Relaxed structures: I-4 Zr3Te(110) on F-43m AlAs(110)

2 cells of Zr3Te(110) on 4 of AlAs(110), with [001] along [001]; the film is strained by +0.3% and −0.3% in the plane and +0.0% along its normal. The learned potential PET-MAD placed the film on the substrate, for up to three pairs of terminations. DFT then relaxed up to 6 Å on each side of the interface, with the rest of the substrate held and the rest of the film rigid, and the same atoms of each slab alone.

The strained slab of I-4 Zr3Te(110) alone (16 Te and 48 Zr atoms), relaxed in r2SCAN+rVV10:
64
Lattice="0 5.6672 0 -16.0292 0 0 0 0 28.8" pbc="T T F"
Zr -3.943 2.598 6.668
Zr -11.958 5.434 6.669
Zr -0.774 2.54 7.586
Zr -8.789 5.374 7.586
Zr -2.417 0.034 7.846
Zr -10.432 2.868 7.846
Zr -13.305 2.809 8.142
Zr -5.29 5.642 8.142
Zr -6.946 2.59 8.185
Zr -14.96 5.423 8.185
Zr -3.614 2.406 9.441
Zr -11.628 5.24 9.441
Te -9.21 1.341 9.957
Te -1.196 4.175 9.958
Te -13.83 1.086 10.537
Te -5.815 3.92 10.537
Zr -0.726 1.336 10.58
Zr -8.74 4.169 10.58
Zr -6.5 1.101 10.924
Zr -14.515 3.934 10.924
Zr -11.528 2.694 11.193
Zr -3.514 5.528 11.193
Zr -4.03 2.706 12.714
Zr -12.044 5.54 12.714
Zr -9.074 1.085 12.903
Zr -1.059 3.918 12.903
Zr -14.811 1.356 13.223
Zr -6.796 4.19 13.223
Te -1.722 1.082 13.354
Te -9.737 3.915 13.354
Te -6.352 1.365 13.896
Te -14.367 4.199 13.896
Zr -11.958 2.426 14.455
Zr -3.944 5.259 14.455
Zr -8.53 2.606 15.696
Zr -0.515 5.44 15.696
Zr -10.27 0.05 15.768
Zr -2.255 2.883 15.768
Zr -13.247 0.052 16.109
Zr -5.232 2.886 16.109
Zr -14.984 2.598 16.211
Zr -6.97 5.431 16.211
Zr -11.563 2.451 17.446
Zr -3.548 5.285 17.446
Te -1.14 1.397 17.968
Te -9.155 4.231 17.968
Te -5.777 1.123 18.531
Te -13.791 3.956 18.531
Zr -8.72 1.392 18.724
Zr -0.705 4.226 18.724
Zr -14.472 1.141 19.057
Zr -6.458 3.975 19.057
Zr -3.464 2.694 19.187
Zr -11.479 5.528 19.187
Zr -12.087 2.531 20.53
Zr -4.072 5.364 20.53
Zr -1.033 1.11 20.808
Zr -9.048 3.944 20.808
Zr -6.812 1.585 21.158
Zr -14.827 4.418 21.158
Te -9.772 1.091 21.548
Te -1.757 3.924 21.548
Te -14.425 1.579 22.096
Te -6.41 4.413 22.096

The interface (36 Al, 36 As, 16 Te and 48 Zr atoms), relaxed in r2SCAN+rVV10:
136
Lattice="0 5.6672 0 -16.0292 0 0 0 0 46.08" pbc="T T F"
As -14.03 4.08 6.827
As -10.022 4.08 6.827
As -6.015 4.08 6.827
As -2.008 4.08 6.827
Al -12.025 5.238 7.507
Al -8.018 5.238 7.507
Al -4.011 5.238 7.507
Al -0.003 5.238 7.507
Al -14.025 2.849 8.949
Al -10.018 2.849 8.949
Al -6.01 2.849 8.949
Al -2.003 2.849 8.949
As -12.023 1.425 9.063
As -8.015 1.425 9.063
As -4.008 1.425 9.063
As -0.001 1.425 9.063
As -14.025 4.222 11.026
As -10.017 4.222 11.026
As -6.01 4.222 11.026
As -2.003 4.222 11.026
Al -12.02 5.653 11.066
Al -8.013 5.653 11.066
Al -4.006 5.653 11.066
Al 0.002 5.653 11.066
As -12.022 1.417 13.049
As -8.015 1.417 13.049
As -4.007 1.417 13.049
As 0 1.417 13.049
Al -14.026 2.834 13.049
Al -10.018 2.834 13.049
Al -6.011 2.834 13.049
Al -2.004 2.834 13.049
Al -12.022 0 15.052
Al -8.015 0 15.052
Al -4.007 0 15.052
Al 0 0 15.052
As -14.026 4.25 15.052
As -10.018 4.25 15.052
As -6.011 4.25 15.052
As -2.004 4.25 15.052
As -12.022 1.417 17.056
As -8.015 1.417 17.056
As -4.007 1.417 17.056
As 0 1.417 17.056
Al -14.026 2.834 17.056
Al -10.018 2.834 17.056
Al -6.011 2.834 17.056
Al -2.004 2.834 17.056
As -9.984 4.317 18.976
Al -12.043 5.618 18.988
Al -7.939 5.644 19.002
Al -4.038 5.638 19.045
Al -16.025 0.045 19.13
As -14.055 4.245 19.064
As -6.001 4.177 19.138
As -1.993 4.255 19.09
As -11.985 1.493 20.85
Al -9.966 2.815 20.859
As -7.996 1.374 20.97
As -4.077 1.374 21.034
Al -2.067 2.771 21.062
Al -13.962 2.916 21.123
As -15.991 1.465 21.224
Al -6.045 2.853 21.27
Al -11.424 0.306 22.844
As -9.969 3.854 23.031
As -13.617 4.549 22.959
Al -8.539 0.212 23.051
As -2.32 3.964 23.148
Al -4.08 0.14 23.175
Al -15.699 0.165 23.345
As -6.052 3.967 23.593
Zr -6.63 0.78 25.088
Zr -3.896 2.369 25.123
Zr -9.584 2.099 25.193
Zr -14.823 3.591 25.154
Zr -11.858 4.738 25.218
Zr -1.555 5.081 25.353
Te -12.491 1.936 25.648
Te -1.177 2.238 26.144
Te -9.095 5.037 26.15
Te -4.236 5.206 26.162
Zr -6.628 3.443 26.605
Zr -14.753 0.504 26.692
Zr -11.318 0.652 27.99
Zr -13.131 3.793 28.048
Zr -3.27 3.425 28.103
Zr -5.188 1.133 28.214
Zr -8.087 0.988 28.345
Zr -0.036 3.756 28.383
Zr -1.827 0.604 28.468
Zr -9.826 3.472 28.461
Zr -14.454 0.516 29.712
Zr -6.439 3.408 29.738
Te -12.065 2.292 30.28
Te -4.05 5.125 30.28
Te -0.641 2.008 30.808
Te -8.655 4.841 30.808
Zr -3.569 2.301 30.951
Zr -11.584 5.135 30.951
Zr -9.346 2.006 31.263
Zr -1.331 4.839 31.263
Zr -6.371 0.795 31.455
Zr -14.386 3.629 31.455
Zr -14.935 0.754 33.026
Zr -6.92 3.587 33.026
Zr -11.964 1.966 33.216
Zr -3.95 4.8 33.216
Zr -1.672 2.237 33.536
Zr -9.687 5.071 33.536
Te -4.612 1.963 33.666
Te -12.627 4.797 33.666
Te -9.242 2.246 34.209
Te -1.228 5.08 34.209
Zr -6.834 0.473 34.768
Zr -14.849 3.307 34.768
Zr -3.399 0.633 35.959
Zr -11.414 3.467 35.959
Zr -13.137 0.89 36.087
Zr -5.123 3.724 36.087
Zr -9.801 0.622 36.522
Zr -0.084 0.83 36.523
Zr -1.786 3.456 36.522
Zr -8.099 3.663 36.523
Zr -6.5 0.477 37.711
Zr -14.515 3.311 37.711
Te -4.043 2.138 38.391
Te -12.057 4.972 38.391
Zr -11.493 2.143 38.628
Zr -3.478 4.977 38.628
Zr -1.255 2.021 39.1
Zr -9.269 4.855 39.1
Zr -14.283 0.919 39.298
Te -8.627 1.995 39.279
Zr -6.269 3.752 39.298
Te -0.613 4.828 39.279

The strained slab of I-4 Zr3Te(110) alone (16 Te and 48 Zr atoms), relaxed in r2SCAN+rVV10:
64
Lattice="0 5.6672 0 -16.0292 0 0 0 0 28" pbc="T T F"
Te -12.536 2.028 6.983
Te -4.521 4.862 6.984
Zr -6.876 0.919 7.054
Zr -14.89 3.753 7.055
Zr -3.99 2.064 7.185
Zr -12.004 4.897 7.185
Zr -9.659 2.187 7.564
Zr -1.644 5.021 7.564
Te -1.136 2.163 7.768
Te -9.15 4.997 7.768
Zr -14.695 0.563 8.515
Zr -6.68 3.397 8.515
Zr -11.389 0.704 9.716
Zr -3.374 3.537 9.716
Zr -5.115 0.944 9.768
Zr -13.13 3.778 9.768
Zr -8.1 0.936 10.117
Zr -0.085 3.77 10.117
Zr -1.797 0.712 10.256
Zr -9.811 3.545 10.256
Zr -14.384 0.526 11.512
Zr -6.369 3.36 11.512
Te -12.002 2.308 12.034
Te -3.988 5.141 12.034
Te -0.579 2.024 12.562
Te -8.593 4.858 12.562
Zr -3.507 2.317 12.705
Zr -11.522 5.151 12.705
Zr -9.284 2.022 13.016
Zr -1.269 4.855 13.016
Zr -6.309 0.812 13.209
Zr -14.324 3.645 13.209
Zr -14.873 0.77 14.78
Zr -6.858 3.604 14.78
Zr -11.902 1.982 14.97
Zr -3.887 4.816 14.97
Zr -1.61 2.254 15.289
Zr -9.624 5.087 15.289
Te -4.55 1.979 15.42
Te -12.565 4.813 15.42
Te -9.18 2.263 15.963
Te -1.166 5.096 15.963
Zr -6.772 0.49 16.521
Zr -14.786 3.323 16.521
Zr -3.337 0.65 17.713
Zr -11.352 3.483 17.713
Zr -13.075 0.907 17.84
Zr -5.061 3.74 17.84
Zr -9.739 0.639 18.276
Zr -0.022 0.846 18.276
Zr -1.724 3.472 18.276
Zr -8.037 3.679 18.276
Zr -6.438 0.493 19.465
Zr -14.453 3.327 19.465
Te -3.981 2.155 20.145
Te -11.995 4.988 20.145
Zr -11.431 2.16 20.381
Zr -3.416 4.993 20.381
Zr -1.193 2.037 20.853
Zr -9.207 4.871 20.853
Te -8.565 2.011 21.033
Te -0.551 4.845 21.033
Zr -14.221 0.935 21.051
Zr -6.207 3.768 21.051
